Relaxed structures from a DFT study of an adlayer of Al(CH3) on Al-terminated γ-TiAl(110)

They can include metastable forms and reference structures, such as a clean host or a free molecule. Learned potentials proposed many of the starting structures, and made any amorphous part.

A slab (Al65C17H51Ti36), relaxed in rev-vdW-DF2 with the first 48 atoms held:
169
Lattice="12.1905 0 0 -4.0635 11.2331 0 0 0 27.5" pbc="T T F"
Al 0 1.404 6
Al 4.064 1.404 6
Al 8.127 1.404 6
Al 0 4.212 6
Al 4.064 4.212 6
Al 8.127 4.212 6
Al 0 7.021 6
Al 4.064 7.021 6
Al 8.127 7.021 6
Al 0 9.829 6
Al 4.064 9.829 6
Al 8.127 9.829 6
Ti 2.032 0 7.404
Ti 6.095 0 7.404
Ti 10.159 0 7.404
Ti 2.032 2.808 7.404
Ti 6.095 2.808 7.404
Ti 10.159 2.808 7.404
Ti -2.032 5.617 7.404
Ti 2.032 5.617 7.404
Ti 6.095 5.617 7.404
Ti -2.032 8.425 7.404
Ti 2.032 8.425 7.404
Ti 6.095 8.425 7.404
Al 0 1.404 8.808
Al 4.064 1.404 8.808
Al 8.127 1.404 8.808
Al 0 4.212 8.808
Al 4.064 4.212 8.808
Al 8.127 4.212 8.808
Al 0 7.021 8.808
Al 4.064 7.021 8.808
Al 8.127 7.021 8.808
Al 0 9.829 8.808
Al 4.064 9.829 8.808
Al 8.127 9.829 8.808
Ti 2.032 0 10.212
Ti 6.095 0 10.212
Ti 10.159 0 10.212
Ti 2.032 2.808 10.212
Ti 6.095 2.808 10.212
Ti 10.159 2.808 10.212
Ti -2.032 5.617 10.212
Ti 2.032 5.617 10.212
Ti 6.095 5.617 10.212
Ti -2.032 8.425 10.212
Ti 2.032 8.425 10.212
Ti 6.095 8.425 10.212
Al -0.017 1.415 11.594
Al 4.09 1.422 11.611
Al 8.117 1.378 11.63
Al -0.01 4.206 11.562
Al 4.08 4.233 11.62
Al 8.103 4.197 11.597
Al -0.006 7.034 11.645
Al 4.078 7.031 11.633
Al 8.12 7.038 11.604
Al 0.006 9.821 11.612
Al 4.06 9.797 11.593
Al 8.128 9.83 11.595
Ti 2.017 0.089 12.918
Ti 10.098 5.586 12.892
Ti 2.019 2.847 13.001
Ti 10.122 2.757 13.017
Ti -2.069 8.456 13.049
Ti 2.065 11.194 13.043
Ti 6.095 11.171 12.994
Ti 6.126 2.808 13.05
Ti 2.02 5.627 13.08
Ti 6.151 5.662 13.087
Ti 1.958 8.4 13.235
Ti 6.229 8.412 13.177
Al -0.126 4.187 14.192
Al 4.092 9.822 14.187
Al -0.137 1.365 14.336
Al 4.166 1.378 14.334
Al 4.183 4.226 14.31
Al 4.109 7.041 14.271
Al -0.204 9.885 14.322
Al 8.123 4.231 14.377
Al -0.327 6.995 14.42
Al 8.313 9.882 14.359
Al 8.204 1.407 14.531
Al 8.368 7.035 14.505
Al 2.017 1.775 15.648
Al 1.945 4.293 15.625
Al 1.932 9.865 15.647
Al 6.222 2.708 15.686
Al 10.157 3.302 15.695
Al 1.865 7.008 15.712
Al 6.184 9.333 15.758
Al 6.135 6.51 15.923
Al -1.823 8.737 16.068
H 10.015 0.297 16.413
Al -0.367 5.423 16.642
Al -0.542 11.206 16.736
Al 8.852 5.405 16.756
Al -3.285 10.972 16.819
H 4.426 10.648 17.025
C 5.516 10.743 17.054
H -0.506 2.559 17.207
Al 8.643 1.636 17.278
H 3.638 7.701 17.282
Al 7.926 8.053 17.279
H 4.47 3.339 17.424
C 5.541 3.085 17.495
C 2.808 7.01 17.518
C 10.651 2.495 17.604
C 2.276 10.075 17.599
H 3.13 5.969 17.68
H 6.075 3.943 17.924
H -0.039 8.149 17.887
C -1.14 8.192 17.918
H 3.193 9.576 17.929
H 2.356 11.137 17.866
H 10.689 1.535 18.138
H 5.942 10.69 18.058
H 5.639 2.247 18.193
H 1.456 9.658 18.201
H -1.499 7.238 18.326
H 10.537 3.275 18.364
H 2.239 7.383 18.378
C 0.058 5.201 18.613
Al 5.065 6.903 18.604
H -1.422 8.974 18.639
C 3.799 0.373 18.679
H 0.587 4.245 18.737
C 8.542 5.098 18.715
C 0.432 0.142 18.752
H 0.718 1.188 18.944
H 3.16 1.235 18.931
H 0.701 6.035 18.925
H 4.824 0.621 18.974
H 8.808 4.066 18.981
H 7.494 5.239 19.007
H 7.546 11.22 19.149
C 8.13 1.555 19.197
H -0.881 5.205 19.191
H 9.151 5.762 19.343
C 7.955 8.167 19.273
H 5.062 9.525 19.33
H -2.958 10.742 19.349
H -0.583 10.76 19.308
H 7.659 0.593 19.449
H 4.271 4.497 19.361
H 7.44 2.351 19.509
H 8.999 8.178 19.62
H 7.473 9.089 19.617
C 4.812 8.53 19.709
H 9.037 1.643 19.819
C 4.822 5.341 19.794
H 7.468 7.322 19.78
H 3.749 8.545 20.007
H 5.756 4.941 20.217
H 2.385 3.592 20.575
H 4.23 5.738 20.638
H 5.395 8.37 20.631
H 2.191 6.989 20.91
H 0.953 2.61 20.974
H 0.558 7.7 20.955
C 1.525 3.508 21.26
Al 0.395 5.126 21.292
H 10.193 4.065 21.395
C 1.207 6.926 21.402
H -2.106 5.825 21.635
C -1.491 4.935 21.846
H 1.945 3.305 22.26
H 1.364 7.223 22.453
H -1.531 4.781 22.94

A slab (Al65C17H51Ti36), relaxed in rev-vdW-DF2 with the first 48 atoms held:
169
Lattice="12.1905 0 0 -4.0635 11.2331 0 0 0 27.5" pbc="T T F"
Al 0 1.404 6
Al 4.064 1.404 6
Al 8.127 1.404 6
Al 0 4.212 6
Al 4.064 4.212 6
Al 8.127 4.212 6
Al 0 7.021 6
Al 4.064 7.021 6
Al 8.127 7.021 6
Al 0 9.829 6
Al 4.064 9.829 6
Al 8.127 9.829 6
Ti 2.032 0 7.404
Ti 6.095 0 7.404
Ti 10.159 0 7.404
Ti 2.032 2.808 7.404
Ti 6.095 2.808 7.404
Ti 10.159 2.808 7.404
Ti -2.032 5.617 7.404
Ti 2.032 5.617 7.404
Ti 6.095 5.617 7.404
Ti -2.032 8.425 7.404
Ti 2.032 8.425 7.404
Ti 6.095 8.425 7.404
Al 0 1.404 8.808
Al 4.064 1.404 8.808
Al 8.127 1.404 8.808
Al 0 4.212 8.808
Al 4.064 4.212 8.808
Al 8.127 4.212 8.808
Al 0 7.021 8.808
Al 4.064 7.021 8.808
Al 8.127 7.021 8.808
Al 0 9.829 8.808
Al 4.064 9.829 8.808
Al 8.127 9.829 8.808
Ti 2.032 0 10.212
Ti 6.095 0 10.212
Ti 10.159 0 10.212
Ti 2.032 2.808 10.212
Ti 6.095 2.808 10.212
Ti 10.159 2.808 10.212
Ti -2.032 5.617 10.212
Ti 2.032 5.617 10.212
Ti 6.095 5.617 10.212
Ti -2.032 8.425 10.212
Ti 2.032 8.425 10.212
Ti 6.095 8.425 10.212
Al 0.002 1.374 11.6
Al 4.077 1.411 11.642
Al 8.125 1.394 11.607
Al -0.005 4.196 11.602
Al 4.057 4.221 11.6
Al 8.13 4.196 11.588
Al -0.007 7.027 11.599
Al 4.053 7.023 11.608
Al 8.132 7.037 11.588
Al -0.007 9.862 11.613
Al 4.067 9.822 11.658
Al 8.143 9.833 11.657
Ti -2.021 5.588 12.939
Ti 2.024 2.78 12.953
Ti 10.175 2.768 13.04
Ti 2.01 5.621 12.984
Ti 6.07 5.63 13.026
Ti -1.982 8.441 12.999
Ti 1.967 8.45 12.979
Ti 6.083 0.012 13.066
Ti 6.112 2.879 13.086
Ti 6.097 8.379 13.12
Ti 6.089 11.212 13.06
Ti 2.111 0.007 13.217
Al 0.06 1.372 14.223
Al 8.065 1.432 14.249
Al 8.258 7.016 14.249
Al 3.864 4.198 14.347
Al 8.212 4.234 14.284
Al 0.084 4.224 14.362
Al 0.062 7.018 14.363
Al 3.844 7.08 14.362
Al 0.009 9.836 14.389
Al 8.084 9.8 14.38
Al 4.185 1.454 14.482
Al 4.155 9.844 14.475
Al 2.063 2.489 15.505
Al 6.105 6.876 15.638
Al 2.074 8.768 15.585
Al 10.204 1 15.65
Al 6.044 4.176 15.659
Al 6.156 0.292 15.803
Al 10.188 3.593 15.854
Al -2.004 7.781 15.852
Al -2.01 10.429 16.006
Al 3.915 5.596 16.618
Al -0.656 5.633 16.683
Al 8.758 5.677 16.65
H 1.554 6.986 16.898
H 7.53 7.937 16.976
Al 4.431 8.489 16.96
H 5.61 10.547 16.952
Al 4.519 2.418 17.101
H 7.995 1.586 17.244
H 1.558 4.246 17.179
C 1.519 3.15 17.265
C 6.486 7.99 17.344
Al 0.468 9.934 17.275
C 10.334 0.062 17.438
C 7.282 0.766 17.389
H 0.463 2.87 17.378
H 7.414 3.649 17.399
C 1.352 7.956 17.392
H 7.273 10.867 17.523
C 6.335 3.561 17.616
H 6.45 9.04 17.645
H 3.768 11.064 17.551
H 2.524 0.75 17.718
H 0.312 7.811 17.747
C 1.731 0.019 17.94
H 0.776 0.553 17.907
H 2.04 2.869 18.182
H 6.748 0.946 18.327
Al 10.278 2.191 18.319
H 6.328 2.676 18.254
H 6.044 4.404 18.251
H 6.42 7.387 18.257
H 1.993 8.028 18.275
H 9.886 0.12 18.445
Al -2.545 9.085 18.389
C -0.222 5.401 18.621
C 3.537 5.592 18.589
C 8.417 5.701 18.629
H -0.181 4.333 18.861
H 2.961 4.718 18.908
H 2.978 6.477 18.91
C 4.17 8.918 18.91
H 7.368 5.737 18.95
H 0.722 5.844 18.967
H -2.133 11.066 19.016
C 4.164 2.276 19.077
H 8.868 4.808 19.084
H 4.49 5.597 19.145
H 8.921 6.572 19.068
H -1.038 5.843 19.206
H 3.205 9.362 19.177
H 4.949 9.623 19.238
C 0.799 10.36 19.197
H 7.199 9.896 19.35
H 1.697 10.981 19.29
H 3.23 1.81 19.415
H 0.633 1.95 19.398
H 7.837 2.749 19.44
H 4.989 1.715 19.54
H 4.206 3.287 19.506
H 4.308 8.012 19.52
C -0.429 1.966 19.645
H -0.36 7.896 19.63
C 8.075 9.299 19.611
C 8.814 2.321 19.672
H -0.017 10.887 19.703
C -1.342 8.338 19.8
H 0.988 9.433 19.751
H 7.722 8.318 19.963
H 8.648 1.299 20.062
H 11.52 1.023 20.171
H -1.967 7.565 20.279
H -0.586 2.775 20.378
H 9.24 2.906 20.504
H -1.227 9.14 20.547
H 8.547 9.791 20.482

A slab (Al65C17H51Ti36), relaxed in rev-vdW-DF2 with the first 48 atoms held:
169
Lattice="12.1905 0 0 -4.0635 11.2331 0 0 0 27.5" pbc="T T F"
Al 0 1.404 6
Al 4.064 1.404 6
Al 8.127 1.404 6
Al 0 4.212 6
Al 4.064 4.212 6
Al 8.127 4.212 6
Al 0 7.021 6
Al 4.064 7.021 6
Al 8.127 7.021 6
Al 0 9.829 6
Al 4.064 9.829 6
Al 8.127 9.829 6
Ti 2.032 0 7.404
Ti 6.095 0 7.404
Ti 10.159 0 7.404
Ti 2.032 2.808 7.404
Ti 6.095 2.808 7.404
Ti 10.159 2.808 7.404
Ti -2.032 5.617 7.404
Ti 2.032 5.617 7.404
Ti 6.095 5.617 7.404
Ti -2.032 8.425 7.404
Ti 2.032 8.425 7.404
Ti 6.095 8.425 7.404
Al 0 1.404 8.808
Al 4.064 1.404 8.808
Al 8.127 1.404 8.808
Al 0 4.212 8.808
Al 4.064 4.212 8.808
Al 8.127 4.212 8.808
Al 0 7.021 8.808
Al 4.064 7.021 8.808
Al 8.127 7.021 8.808
Al 0 9.829 8.808
Al 4.064 9.829 8.808
Al 8.127 9.829 8.808
Ti 2.032 0 10.212
Ti 6.095 0 10.212
Ti 10.159 0 10.212
Ti 2.032 2.808 10.212
Ti 6.095 2.808 10.212
Ti 10.159 2.808 10.212
Ti -2.032 5.617 10.212
Ti 2.032 5.617 10.212
Ti 6.095 5.617 10.212
Ti -2.032 8.425 10.212
Ti 2.032 8.425 10.212
Ti 6.095 8.425 10.212
Al -0.013 1.426 11.63
Al 4.037 1.404 11.624
Al 8.145 1.399 11.613
Al -0.01 4.217 11.615
Al 4.052 4.211 11.601
Al 8.14 4.184 11.612
Al 0 7.007 11.638
Al 8.142 7.011 11.624
Al 4.067 7.052 11.587
Al 0.004 9.803 11.598
Al 8.111 9.816 11.591
Al 4.074 9.855 11.617
Ti 6.095 5.625 12.905
Ti -2.073 11.202 12.884
Ti 6.042 2.76 12.972
Ti 1.977 2.876 13.026
Ti 2.075 5.668 13.004
Ti 6.051 0.014 13.079
Ti 10.14 5.533 13.072
Ti -2.042 8.375 13.053
Ti 6.111 8.437 13.092
Ti 2.048 8.466 13.08
Ti 10.225 0.038 13.16
Ti 10.229 2.785 13.266
Al 8.063 1.409 14.23
Al 4.216 4.221 14.349
Al 7.918 4.21 14.27
Al 4.136 7.056 14.307
Al -0.069 9.786 14.32
Al 8.212 9.842 14.3
Al 4.093 9.874 14.261
Al 3.72 1.392 14.424
Al 0.129 4.256 14.396
Al -0.099 6.983 14.421
Al 8.227 7.039 14.418
Al 0.362 1.389 14.542
Al 5.877 2.117 15.583
Al 6.155 6.061 15.632
Al 10.268 1.284 15.709
Al 10.13 4.149 15.732
Al 2.062 7.622 15.739
Al -2.033 8.855 15.735
Al 2.23 3.513 15.779
Al 6.193 9.045 15.751
Al 1.995 10.314 15.819
Al -0.668 11.089 16.617
Al 3.66 5.669 16.746
Al 0.725 5.611 16.765
Al -3.531 10.876 16.797
Al 0.145 2.631 17.198
H 8.364 5.293 17.244
Al 8.152 7.648 17.181
H 8.358 0.672 17.278
H -0.802 7.975 17.301
H 6.261 3.795 17.448
C 9.186 4.58 17.44
H 4.437 9.854 17.355
C 9.381 1.03 17.473
H 3.315 2.56 17.5
C 6.149 2.698 17.45
C 5.232 9.104 17.534
C -1.869 7.867 17.592
H 4.773 8.124 17.718
C 2.254 2.674 17.794
H 8.691 3.682 17.829
H -1.937 6.796 17.832
H 7.064 2.27 17.872
H 9.307 1.957 18.049
H 9.88 0.294 18.11
H 5.318 2.438 18.122
H 9.811 4.976 18.249
H 2.032 1.716 18.294
H 5.818 9.402 18.411
H -1.978 8.45 18.517
Al 2.553 10.045 18.48
H 2.225 3.462 18.559
C -0.196 11.02 18.573
C 4.112 5.462 18.706
C 0.303 5.757 18.716
H 4.729 4.55 18.77
H 0.096 9.982 18.83
C -3.733 10.758 18.798
H 4.678 0.475 18.86
H 2.358 7.437 18.888
H -0.652 5.318 19.023
H 0.293 6.817 18.997
C -0.56 2.687 19.065
H 4.688 6.332 19.051
H 6.815 6.587 19.108
C 7.649 7.302 19.066
H 7.411 10.721 19.134
H 3.021 0.018 19.239
H 10.775 3.362 19.183
H -3.244 9.839 19.152
H 0.809 0.358 19.331
H 1.085 5.269 19.317
H 3.209 5.364 19.325
H 11.296 1.694 19.384
C 2.388 8.36 19.473
H 7.122 1.247 19.552
H 8.489 6.857 19.621
H 7.337 8.212 19.6
C 7.177 0.181 19.79
H 0.232 3.018 19.754
H 7.108 4.046 19.807
H 3.272 8.316 20.133
H 1.505 8.378 20.134
H 4.153 11.185 20.084
H 3.884 2.29 20.416
H 2.481 11.229 20.677
C 6.865 4.133 20.878
H 2.631 3.329 21.143
C 3.686 3.016 21.221
Al 4.958 4.53 21.221
H 7.145 3.17 21.337
H 7.529 4.907 21.297
H 5.064 7.072 21.719
H 3.41 6.478 22.006
C 4.477 6.222 22.105
H 3.778 2.457 22.169
H 4.693 6.16 23.186

A slab (Al65C17H51Ti36), relaxed in rev-vdW-DF2 with the first 48 atoms held:
169
Lattice="12.1905 0 0 -4.0635 11.2331 0 0 0 27.5" pbc="T T F"
Al 0 1.404 6
Al 4.064 1.404 6
Al 8.127 1.404 6
Al 0 4.212 6
Al 4.064 4.212 6
Al 8.127 4.212 6
Al 0 7.021 6
Al 4.064 7.021 6
Al 8.127 7.021 6
Al 0 9.829 6
Al 4.064 9.829 6
Al 8.127 9.829 6
Ti 2.032 0 7.404
Ti 6.095 0 7.404
Ti 10.159 0 7.404
Ti 2.032 2.808 7.404
Ti 6.095 2.808 7.404
Ti 10.159 2.808 7.404
Ti -2.032 5.617 7.404
Ti 2.032 5.617 7.404
Ti 6.095 5.617 7.404
Ti -2.032 8.425 7.404
Ti 2.032 8.425 7.404
Ti 6.095 8.425 7.404
Al 0 1.404 8.808
Al 4.064 1.404 8.808
Al 8.127 1.404 8.808
Al 0 4.212 8.808
Al 4.064 4.212 8.808
Al 8.127 4.212 8.808
Al 0 7.021 8.808
Al 4.064 7.021 8.808
Al 8.127 7.021 8.808
Al 0 9.829 8.808
Al 4.064 9.829 8.808
Al 8.127 9.829 8.808
Ti 2.032 0 10.212
Ti 6.095 0 10.212
Ti 10.159 0 10.212
Ti 2.032 2.808 10.212
Ti 6.095 2.808 10.212
Ti 10.159 2.808 10.212
Ti -2.032 5.617 10.212
Ti 2.032 5.617 10.212
Ti 6.095 5.617 10.212
Ti -2.032 8.425 10.212
Ti 2.032 8.425 10.212
Ti 6.095 8.425 10.212
Al 0.015 1.411 11.633
Al 4.075 1.366 11.617
Al 8.114 1.426 11.618
Al 0.012 4.203 11.638
Al 4.063 4.191 11.595
Al 8.118 4.204 11.588
Al 0.008 7.019 11.585
Al 4.059 7.044 11.574
Al 8.112 7.035 11.595
Al 0.01 9.811 11.622
Al 4.063 9.837 11.625
Al 8.117 9.843 11.624
Ti 6.046 5.628 12.932
Ti 10.126 0.087 12.986
Ti 2.122 2.753 13.023
Ti 6.042 2.806 13.021
Ti 2.08 5.609 12.965
Ti 10.163 2.826 13.103
Ti 10.154 5.614 13.053
Ti -2.109 8.412 13.071
Ti 2.118 8.417 13.103
Ti 6.052 8.462 13.062
Ti -2.038 11.183 13.071
Ti 2.095 11.183 13.07
Al 0.069 6.939 14.229
Al 4.147 1.331 14.322
Al 7.949 1.467 14.323
Al 8.019 4.261 14.251
Al 4.105 7.01 14.304
Al 7.974 7.064 14.313
Al 0.026 9.76 14.288
Al 7.938 9.894 14.315
Al 0.131 1.401 14.396
Al 0.181 4.206 14.44
Al 4.047 4.248 14.441
Al 4.25 9.847 14.597
Al 10.134 1.181 15.658
Al 2.118 2.688 15.738
Al 10.08 4.248 15.719
Al 2.031 6.048 15.729
Al -2.048 6.98 15.677
Al 6.15 3.471 15.813
Al -2.043 9.774 15.77
Al 1.984 10.526 15.75
Al 6.065 8.028 15.889
Al 7.84 5.717 16.702
Al 0.333 8.108 16.656
Al 4.739 5.702 16.816
Al 3.294 8.228 16.82
Al -0.38 2.775 16.915
Al 5.302 10.425 17.217
H 7.794 8.57 17.282
H 7.5 2.012 17.435
H 4.804 0.67 17.497
H 1.03 0.036 17.645
C 2.821 2.597 17.607
H 3.92 2.619 17.601
C 6.717 2.771 17.602
C -2.278 10.467 17.624
C 1.463 11.08 17.593
C 6.88 9.044 17.684
H -1.328 10.864 18.006
H 2.494 1.7 18.147
H 7.297 9.98 18.106
H 0.967 10.276 18.15
H 6.371 0.193 18.197
H 5.916 2.323 18.199
H 2.484 3.481 18.167
H 7.164 3.571 18.207
H -2.6 9.668 18.306
H 6.533 8.436 18.535
C -0.084 7.899 18.602
C 8.178 5.819 18.672
C 4.531 5.342 18.768
H -1.164 7.995 18.781
C 3.275 8.313 18.823
C -0.219 2.718 18.909
H 8.64 6.792 18.91
H 0.208 6.867 18.864
H 4.97 4.366 19.02
H 8.895 5.036 18.967
C 4.958 11.131 19.037
H 8.13 0.535 19.121
H 3.475 5.33 19.076
H 0.323 1.787 19.155
H 2.668 7.472 19.188
H 2.82 9.248 19.177
H 9.891 0.539 19.264
H 10.944 2.701 19.304
H 0.321 3.597 19.289
H 7.275 5.709 19.29
H 4.272 8.224 19.276
H 0.443 8.582 19.282
H 5.044 6.107 19.369
H 4.902 10.357 19.816
H 4.609 1.889 19.951
H -2.94 10.959 20.576
H 7.487 10.726 20.701
H 4.274 0.41 20.88
H 5.903 1.108 20.875
C 4.828 1.364 20.896
H 2.455 2.527 21.068
C -3.832 11.201 21.178
Al 0.02 1.907 21.483
H 9.635 2.194 21.562
H 4.549 4.897 21.593
C 1.732 2.853 21.837
H 10.43 3.764 21.839
H 1.694 3.952 21.853
C 10.495 2.683 22.047
H -3.696 10.695 22.151
Al 4.411 2.464 22.49
C 4.898 4.372 22.496
H 5.996 4.49 22.525
H 2.051 2.505 22.839
H 10.355 2.562 23.135
H 4.496 4.906 23.371
H 3.499 0.595 24.06
C 4.104 1.507 24.187
H 5.071 1.18 24.611
H 3.62 2.128 24.958

A slab (Al66C18H54Ti36), relaxed in rev-vdW-DF2 with the first 48 atoms held:
174
Lattice="12.1905 0 0 -4.0635 11.2331 0 0 0 27.5" pbc="T T F"
Al 0 1.404 6
Al 4.064 1.404 6
Al 8.127 1.404 6
Al 0 4.212 6
Al 4.064 4.212 6
Al 8.127 4.212 6
Al 0 7.021 6
Al 4.064 7.021 6
Al 8.127 7.021 6
Al 0 9.829 6
Al 4.064 9.829 6
Al 8.127 9.829 6
Ti 2.032 0 7.404
Ti 6.095 0 7.404
Ti 10.159 0 7.404
Ti 2.032 2.808 7.404
Ti 6.095 2.808 7.404
Ti 10.159 2.808 7.404
Ti -2.032 5.617 7.404
Ti 2.032 5.617 7.404
Ti 6.095 5.617 7.404
Ti -2.032 8.425 7.404
Ti 2.032 8.425 7.404
Ti 6.095 8.425 7.404
Al 0 1.404 8.808
Al 4.064 1.404 8.808
Al 8.127 1.404 8.808
Al 0 4.212 8.808
Al 4.064 4.212 8.808
Al 8.127 4.212 8.808
Al 0 7.021 8.808
Al 4.064 7.021 8.808
Al 8.127 7.021 8.808
Al 0 9.829 8.808
Al 4.064 9.829 8.808
Al 8.127 9.829 8.808
Ti 2.032 0 10.212
Ti 6.095 0 10.212
Ti 10.159 0 10.212
Ti 2.032 2.808 10.212
Ti 6.095 2.808 10.212
Ti 10.159 2.808 10.212
Ti -2.032 5.617 10.212
Ti 2.032 5.617 10.212
Ti 6.095 5.617 10.212
Ti -2.032 8.425 10.212
Ti 2.032 8.425 10.212
Ti 6.095 8.425 10.212
Al 0.018 1.425 11.593
Al 4.04 1.4 11.598
Al 8.137 1.396 11.577
Al 0.015 4.241 11.609
Al 4.038 4.23 11.59
Al 8.133 4.197 11.55
Al 8.124 7.01 11.604
Al -0.01 9.81 11.647
Al 4.072 9.821 11.634
Al 8.141 9.832 11.618
Al 0.016 7.036 11.664
Al 4.048 7.04 11.671
Ti 1.986 0.009 13.044
Ti 6.105 0.006 12.995
Ti 10.234 0.007 12.987
Ti 6.115 2.78 12.976
Ti 10.158 2.82 13.032
Ti 6.093 5.59 12.968
Ti 10.129 5.613 13.006
Ti 6.139 8.438 12.985
Ti 2.021 2.884 13.063
Ti -2.111 8.393 13.058
Ti 2.091 5.681 13.246
Ti 2.062 8.476 13.254
Al 3.947 1.402 14.241
Al 8.19 1.403 14.236
Al 4.127 4.159 14.213
Al 8.098 4.187 14.174
Al 0.03 1.472 14.306
Al -0.107 4.199 14.325
Al -0.203 9.812 14.343
Al -0.083 6.991 14.398
Al 4.312 9.836 14.395
Al 7.968 6.977 14.478
Al 4.378 6.978 14.571
Al 8.092 9.868 14.6
Al 6.052 1.797 15.64
Al 2.061 10.188 15.555
Al 10.229 0.528 15.688
Al 6.125 4.999 15.691
Al 1.9 0.368 15.757
Al 2.015 4.174 15.763
Al 2.154 7.245 15.84
Al -2.121 7.836 15.795
Al 9.88 3.381 15.852
H 5.968 8.708 16.39
Al -0.669 5.479 16.682
Al 8.651 5.647 16.841
Al -0.15 2.354 16.916
Al 7.897 0.254 17.002
Al 7.489 10.112 17.307
Al 7.338 3.205 17.378
Al 4.911 6.706 17.351
C 6.063 8.41 17.444
C 2.891 0.574 17.486
H 3.345 1.572 17.534
H -0.613 8.9 17.546
H -0.354 11.072 17.508
H 3.779 3.686 17.588
C 2.722 3.998 17.628
C -1.675 8.618 17.583
C 2.09 7.856 17.769
H 6.992 7.912 17.758
H 1.216 8.504 17.942
H -2.233 9.518 17.859
H 2.972 8.461 18.042
H 2.683 4.972 18.132
H 5.561 9.012 18.209
H 2.182 3.285 18.265
H 2.276 0.431 18.385
H -1.799 7.899 18.399
H 2.023 7.024 18.481
C -0.245 5.673 18.635
C 8.414 5.992 18.806
C -0.146 2.263 18.901
H 0.677 5.149 18.916
H -0.159 6.74 18.872
C 3.913 11.189 18.978
H 7.36 6.021 19.11
H 8.87 6.953 19.085
H 11.2 1.625 19.208
H -1.104 5.238 19.171
C 4.656 6.155 19.238
H 4.18 10.142 19.188
C 7.923 10.177 19.241
H 0.772 1.836 19.33
C 7.061 3.106 19.335
H 6.965 0.148 19.373
H -0.3 3.249 19.353
H 4.687 5.069 19.395
H 8.899 5.213 19.411
H 8.707 0.626 19.456
H 6.331 2.309 19.543
H -3.424 10.809 19.544
H 8.128 9.15 19.589
H 6.653 4.047 19.725
H 3.711 6.52 19.663
H 5.457 6.615 19.84
H 7.032 10.53 19.789
H 7.984 2.882 19.89
H 0.635 8.398 20.64
H -1.127 8.374 20.906
H 3.152 8.455 21.06
H 1.049 11.089 21.111
H 1.59 4.078 21.189
H 2.472 5.625 21.26
C -0.163 7.997 21.288
H 10.381 4.046 21.422
Al -0.114 6.029 21.442
H 4.893 8.714 21.354
H 5.681 1.427 21.739
C 1.6 5.079 21.652
H 9.504 5.579 21.677
C 3.88 8.972 21.707
H 10.078 0.574 21.796
Al 3.561 10.917 21.792
C 5.765 0.336 21.861
C -1.756 5.037 21.905
H 8.938 1.933 21.975
C 9.121 0.882 22.25
H -0.016 8.463 22.279
H 1.793 4.915 22.728
H 3.776 8.518 22.709
H 5.322 0.092 22.843
H 10.429 4.837 22.992
H 9.287 0.875 23.343
